Relaxed structures from a DFT study of these cases:
- the reaction Zr* + PMe3(g) → Zr(PMe3)* at a top Zr atom (originally bonded to 6 F) on β-ZrF4(-111)
- the reaction Zr(PMe3)* + 4 F* → Zr vacancy + ZrF4(PMe3)(g) at a top Zr atom (originally bonded to 6 F) on β-ZrF4(-111)
- the reaction Zr* + 4 F* → Zr vacancy + ZrF4(g) at a top Zr atom (originally bonded to 6 F) on β-ZrF4(-111)
- the reaction Zr* + 4 F* + PMe3(g) → Zr vacancy + ZrF4(PMe3)(g) at a top Zr atom (originally bonded to 6 F) on β-ZrF4(-111)
- the etch reaction ZrF4(s) + PMe3(g) → ZrF4(PMe3)(g) of bulk ZrF4 (C2/c)
- a top Zr atom (originally bonded to 6 F) carrying 1 PMe3 on β-ZrF4(-111)

They can include metastable forms and reference structures, such as a clean host or a free molecule. Learned potentials proposed many of the starting structures, and made any amorphous part.

A slab (C3F108H9PZr27), relaxed in r2SCAN+rVV10 with the first 40 atoms held:
148
Lattice="12.5928 0 0 -5.6259 14.2797 0 0 0 30" pbc="T T F"
F 6.562 5.092 6
F 6.148 13.282 6.018
F -0.37 8.184 6.238
F 1.135 10.67 6.421
F 6.27 8.835 6.526
F -0.159 4.394 6.559
F 0.443 13.901 6.705
F 3.51 0.959 6.776
F 0.489 1.557 6.794
F 4.364 11.042 6.801
F -3.847 11.376 6.829
F 8.179 2.036 6.931
F 2.119 6.652 6.933
F -2.265 6.295 7.135
F 5.268 2.695 7.272
Zr 12.093 0.12 7.498
Zr 0.02 9.569 7.461
F -1.667 10.677 7.642
F 10.385 1.208 7.726
Zr 5.885 4.556 7.659
F 4.163 5.598 7.713
Zr 5.387 9.849 7.846
Zr 4.942 0.502 7.925
Zr -1.109 5.087 8.024
F 9.955 3.728 8.215
F 3.912 8.376 8.154
F -2.123 13.208 8.306
F -4.617 13.315 8.34
F 6.993 10.913 8.529
F 7.528 3.866 8.616
F 1.436 8.527 8.563
Zr -3.421 11.593 8.655
F 5.202 13.104 8.728
Zr 8.681 2.07 8.759
F 0.542 6.084 8.799
Zr 2.582 6.747 8.757
F -1.248 8.412 8.835
F 6.688 1.378 8.873
F 6.454 6.139 8.859
F 0.396 10.797 9.154
F 6.261 8.594 9.345
F -0.291 3.624 9.384
F -3.404 9.608 9.407
F 8.805 0.094 9.463
F -0.153 0.972 9.474
F 4.008 1.567 9.548
F 4.398 10.836 9.533
F 0.056 13.409 9.453
F 5.018 3.988 9.559
F 2.645 4.781 9.654
F -1.968 6.079 9.755
F 4.325 6.809 10.081
F 8.283 7.278 10.148
F 10.353 2.149 10.161
F -1.767 11.544 10.168
F 2.147 12.14 10.177
F 1.707 2.535 10.445
Zr -2.417 7.992 10.421
Zr 4.07 12.697 10.385
F -4.275 12.04 10.62
Zr 3.62 3.171 10.748
Zr 6.232 7.143 10.734
F 7.939 2.634 10.799
F 1.866 7.25 10.818
Zr 0.134 11.916 10.828
Zr -0.333 2.314 10.983
F -0.483 7.899 11.147
F 5.955 12.721 11.122
F 6.77 5.169 11.229
F 0.805 9.948 11.441
F 5.59 2.814 11.629
F 5.652 8.989 11.622
F -0.842 4.26 11.72
F -2.535 9.364 11.849
F -0.494 13.79 11.821
F 0.238 0.451 11.863
F 3.766 14.079 11.897
F 3.993 11.33 11.989
F 9.216 4.327 12.099
F 3.505 4.633 12.113
F -2.531 6.719 12.132
F 3.474 1.708 12.164
F 3.127 8.929 12.197
F -3.121 13.636 12.297
F 7.46 7.388 12.413
F 10.816 1.967 12.494
Zr 7.288 3.621 12.475
F 5.017 6.674 12.455
Zr 1.082 8.185 12.496
F -1.01 11.421 12.519
F 1.433 12.155 12.484
Zr 7.554 12.765 12.505
F 0.843 2.677 12.752
F -3.766 11.188 13.095
F -0.106 6.525 13.184
F 6.291 11.168 13.157
Zr -1.775 5.143 13.329
Zr 4.716 9.751 13.278
F 8.136 2 13.394
F 2.366 6.737 13.42
Zr 4.112 0.075 13.493
F -0.712 8.898 13.57
F 5.559 13.579 13.635
F 5.546 4.19 13.656
F 7.759 5.189 13.828
Zr 9.904 0.764 13.896
F 1.598 9.71 13.926
Zr 4.039 5.634 14.031
Zr -2.102 10.391 13.99
F 9.117 8.753 14.141
F 5.16 1.523 14.183
F 6.473 8.893 14.225
F -4.707 13.31 14.312
F 2.88 13.519 14.266
F 10.007 3.711 14.369
F 2.767 3.919 14.352
F -0.185 4.324 14.38
F -2.126 12.666 14.442
F 0.256 13.403 14.355
F 2.56 1.175 14.486
Zr 7.76 7.232 14.506
F 4.072 8.339 14.458
F 3.642 11.035 14.488
Zr 1.597 11.806 14.544
F 9.777 6.37 14.632
F 11.887 1.633 14.693
F 5.856 6.433 14.829
Zr 1.086 2.641 14.868
F -0.248 10.988 14.945
F 9.544 1.135 15.712
F 3.56 5.873 15.831
F -2.627 10.454 15.804
H 6.533 13.358 16.215
F 7.869 7.425 16.371
F 1.875 11.996 16.397
H -3.176 13.281 16.412
F 1.183 3.69 16.451
P 1.003 0.824 17.031
H 11.249 0.286 17.146
C 6.544 13.984 17.106
H 3.363 0.306 17.2
C -3.188 14.007 17.224
H 6.611 13.351 17.993
H -3.246 13.474 18.175
C 0.923 1.731 18.604
H 0.043 2.373 18.61
H 1.801 2.368 18.704
H 0.874 1.036 19.444

A slab (C3F108H9PZr27), relaxed in r2SCAN+rVV10 with the first 40 atoms held:
148
Lattice="12.5928 0 0 -5.6259 14.2797 0 0 0 30" pbc="T T F"
F 6.562 5.092 6
F 6.148 13.282 6.018
F -0.37 8.184 6.238
F 1.135 10.67 6.421
F 6.27 8.835 6.526
F -0.159 4.394 6.559
F 0.443 13.901 6.705
F 3.51 0.959 6.776
F 0.489 1.557 6.794
F 4.364 11.042 6.801
F -3.847 11.376 6.829
F 8.179 2.036 6.931
F 2.119 6.652 6.933
F -2.265 6.295 7.135
F 5.268 2.695 7.272
Zr 12.093 0.12 7.498
Zr 0.02 9.569 7.461
F -1.667 10.677 7.642
F 10.385 1.208 7.726
Zr 5.885 4.556 7.659
F 4.163 5.598 7.713
Zr 5.387 9.849 7.846
Zr 4.942 0.502 7.925
Zr -1.109 5.087 8.024
F 9.955 3.728 8.215
F 3.912 8.376 8.154
F -2.123 13.208 8.306
F -4.617 13.315 8.34
F 6.993 10.913 8.529
F 7.528 3.866 8.616
F 1.436 8.527 8.563
Zr -3.421 11.593 8.655
F 5.202 13.104 8.728
Zr 8.681 2.07 8.759
F 0.542 6.084 8.799
Zr 2.582 6.747 8.757
F -1.248 8.412 8.835
F 6.688 1.378 8.873
F 6.454 6.139 8.859
F 0.396 10.797 9.154
F 6.264 8.593 9.343
F -0.292 3.626 9.384
F -3.404 9.607 9.406
F 8.804 0.093 9.46
F -0.154 0.978 9.466
F 4.396 10.836 9.532
F 0.055 13.407 9.451
F 4.012 1.566 9.551
F 5.018 3.988 9.561
F 2.645 4.784 9.656
F -1.967 6.079 9.756
F 4.326 6.811 10.081
F 8.286 7.276 10.146
F 10.352 2.149 10.165
F -1.766 11.543 10.172
F 2.145 12.14 10.179
F 1.708 2.537 10.437
Zr -2.416 7.993 10.422
Zr 4.069 12.698 10.384
F -4.271 12.033 10.613
Zr 6.235 7.142 10.732
F 7.938 2.63 10.804
Zr 3.62 3.171 10.751
F 1.866 7.254 10.819
Zr 0.131 11.919 10.83
Zr -0.331 2.314 10.981
F -0.483 7.895 11.149
F 5.957 12.721 11.113
F 6.779 5.168 11.233
F 0.79 9.95 11.447
F 5.59 2.815 11.631
F 5.649 8.988 11.617
F -0.837 4.26 11.723
F 0.244 0.45 11.844
F -2.534 9.368 11.847
F -0.482 13.795 11.821
F 3.769 14.079 11.895
F 3.998 11.33 11.989
F 9.222 4.316 12.106
F 3.512 4.638 12.11
F -2.534 6.716 12.133
F 3.467 1.712 12.17
F 3.122 8.936 12.197
F -3.101 13.626 12.281
F 7.462 7.394 12.411
F 10.827 1.962 12.501
Zr 7.289 3.616 12.479
F 5.024 6.675 12.452
Zr 1.08 8.186 12.498
F -1.019 11.443 12.533
F 1.435 12.148 12.486
Zr 7.558 12.765 12.488
F 0.854 2.672 12.745
F -3.762 11.198 13.111
F 6.298 11.166 13.147
F -0.111 6.529 13.19
Zr -1.775 5.141 13.33
Zr 4.721 9.751 13.275
F 8.151 2.004 13.412
F 2.363 6.735 13.417
Zr 4.112 0.068 13.496
F -0.716 8.905 13.57
F 5.551 13.566 13.63
F 5.55 4.195 13.657
F 7.767 5.19 13.827
Zr 9.916 0.757 13.904
F 1.595 9.707 13.932
Zr 4.045 5.646 14.029
Zr -2.1 10.397 14.001
F 9.121 8.757 14.14
F 5.181 1.517 14.157
F 6.475 8.897 14.225
F 2.78 3.927 14.346
F -4.707 13.372 14.264
F 2.878 13.521 14.267
F 10.017 3.71 14.383
F -0.177 4.324 14.371
F 4.078 8.321 14.442
F 0.256 13.395 14.358
F 2.585 1.181 14.513
Zr 7.766 7.235 14.503
F 3.645 11.028 14.487
Zr 1.599 11.804 14.545
F -2.138 12.689 14.483
F 9.782 6.372 14.634
F 11.913 1.623 14.694
F 5.865 6.436 14.829
Zr 1.103 2.652 14.858
F -0.248 10.989 14.952
F 9.613 1.076 15.742
F 3.567 5.877 15.831
F -2.625 10.447 15.814
F 1.194 3.719 16.442
F 7.874 7.43 16.369
F 1.88 11.987 16.398
H -3.93 13.034 16.595
H 6.91 13.206 16.581
P 1.013 1.021 17.099
C -4.774 13.495 17.107
H 3.368 0.932 17.623
H 11.277 1.412 17.571
C 2.485 1.339 18.118
C -0.384 1.596 18.107
H -4.818 13.139 18.138
H 2.615 2.413 18.241
H -0.285 2.667 18.281
H 2.386 0.869 19.098
H -0.409 1.071 19.064

A slab (C3F108H9PZr27), relaxed in r2SCAN+rVV10 with the first 40 atoms held:
148
Lattice="12.5928 0 0 -5.6259 14.2797 0 0 0 30" pbc="T T F"
F 6.562 5.092 6
F 6.148 13.282 6.018
F -0.37 8.184 6.238
F 1.135 10.67 6.421
F 6.27 8.835 6.526
F -0.159 4.394 6.559
F 0.443 13.901 6.705
F 3.51 0.959 6.776
F 0.489 1.557 6.794
F 4.364 11.042 6.801
F -3.847 11.376 6.829
F 8.179 2.036 6.931
F 2.119 6.652 6.933
F -2.265 6.295 7.135
F 5.268 2.695 7.272
Zr 12.093 0.12 7.498
Zr 0.02 9.569 7.461
F -1.667 10.677 7.642
F 10.385 1.208 7.726
Zr 5.885 4.556 7.659
F 4.163 5.598 7.713
Zr 5.387 9.849 7.846
Zr 4.942 0.502 7.925
Zr -1.109 5.087 8.024
F 9.955 3.728 8.215
F 3.912 8.376 8.154
F -2.123 13.208 8.306
F -4.617 13.315 8.34
F 6.993 10.913 8.529
F 7.528 3.866 8.616
F 1.436 8.527 8.563
Zr -3.421 11.593 8.655
F 5.202 13.104 8.728
Zr 8.681 2.07 8.759
F 0.542 6.084 8.799
Zr 2.582 6.747 8.757
F -1.248 8.412 8.835
F 6.688 1.378 8.873
F 6.454 6.139 8.859
F 0.396 10.797 9.154
F 6.27 8.594 9.341
F -0.29 3.611 9.367
F -3.411 9.601 9.392
F 8.81 0.095 9.47
F -0.158 0.966 9.471
F 4.015 1.594 9.533
F 4.398 10.834 9.535
F 0.054 13.412 9.457
F 5.015 4.006 9.569
F 2.645 4.798 9.679
F -1.966 6.08 9.756
F 4.328 6.816 10.076
F 8.284 7.269 10.134
F 10.351 2.15 10.17
F -1.763 11.538 10.168
F 2.151 12.141 10.185
F 1.71 2.537 10.419
Zr -2.424 8.001 10.41
Zr 4.077 12.695 10.39
F -4.27 12.029 10.614
Zr 6.244 7.134 10.719
F 7.923 2.619 10.805
Zr 3.616 3.179 10.757
F 1.861 7.248 10.822
Zr 0.134 11.918 10.832
Zr -0.323 2.308 10.978
F -0.495 7.891 11.147
F 5.959 12.71 11.12
F 6.805 5.163 11.229
F 0.807 9.939 11.437
F 5.583 2.836 11.637
F 5.635 8.97 11.611
F -0.83 4.265 11.689
F -2.54 9.363 11.836
F -0.493 13.771 11.832
F 0.243 0.448 11.855
F 3.783 14.076 11.904
F 4 11.31 11.999
F 3.482 1.686 12.125
F 9.226 4.291 12.078
F -2.574 6.719 12.119
F 3.481 4.606 12.175
F 3.119 8.918 12.202
F -3.106 13.612 12.292
F 5.035 6.639 12.424
F 7.452 7.406 12.408
F 10.832 1.985 12.511
Zr 7.282 3.603 12.483
Zr 1.065 8.186 12.493
F -0.996 11.406 12.52
F 1.444 12.137 12.492
Zr 7.558 12.76 12.519
F 0.873 2.676 12.73
F 6.289 11.132 13.135
F -3.767 11.176 13.105
F -0.149 6.529 13.182
Zr -1.806 5.14 13.273
Zr 4.723 9.726 13.273
F 8.174 2.009 13.404
F 2.316 6.702 13.431
Zr 4.101 0.065 13.506
F -0.721 8.903 13.568
F 5.585 13.555 13.617
F 5.54 4.225 13.666
F 7.791 5.199 13.802
Zr 9.948 0.749 13.908
F 1.597 9.677 13.938
Zr 4.062 5.711 14.033
Zr -2.097 10.409 14.011
F 5.218 1.515 14.09
F 9.106 8.769 14.127
F 6.46 8.888 14.247
F -0.197 4.314 14.302
F -4.695 13.306 14.305
F 2.919 13.491 14.28
F 2.583 1.186 14.417
F 9.999 3.763 14.404
F 4.102 8.166 14.364
F 0.268 13.392 14.376
F 2.731 3.98 14.46
Zr 7.79 7.238 14.497
F 3.652 10.957 14.508
F -2.116 12.632 14.454
F 9.813 6.391 14.625
Zr 1.606 11.802 14.552
F 11.928 1.626 14.689
F 5.898 6.425 14.838
Zr 1.102 2.674 14.857
F -0.224 10.981 14.951
F 9.582 1.144 15.711
F -2.545 10.355 15.841
F 3.608 5.896 15.868
H -0.273 6.41 15.926
H 1.433 6.671 16.346
F 7.912 7.393 16.367
F 1.909 11.949 16.404
F 1.283 1.741 16.522
C 0.494 6.231 16.679
H 10.939 3.969 16.854
P 0.716 4.446 16.938
C -0.879 3.894 17.619
H 0.181 6.709 17.61
H -0.799 2.849 17.92
H 2.844 4.744 18.007
C 1.891 4.313 18.311
H -1.165 4.502 18.48
H 2.033 3.26 18.552
H 1.518 4.842 19.189
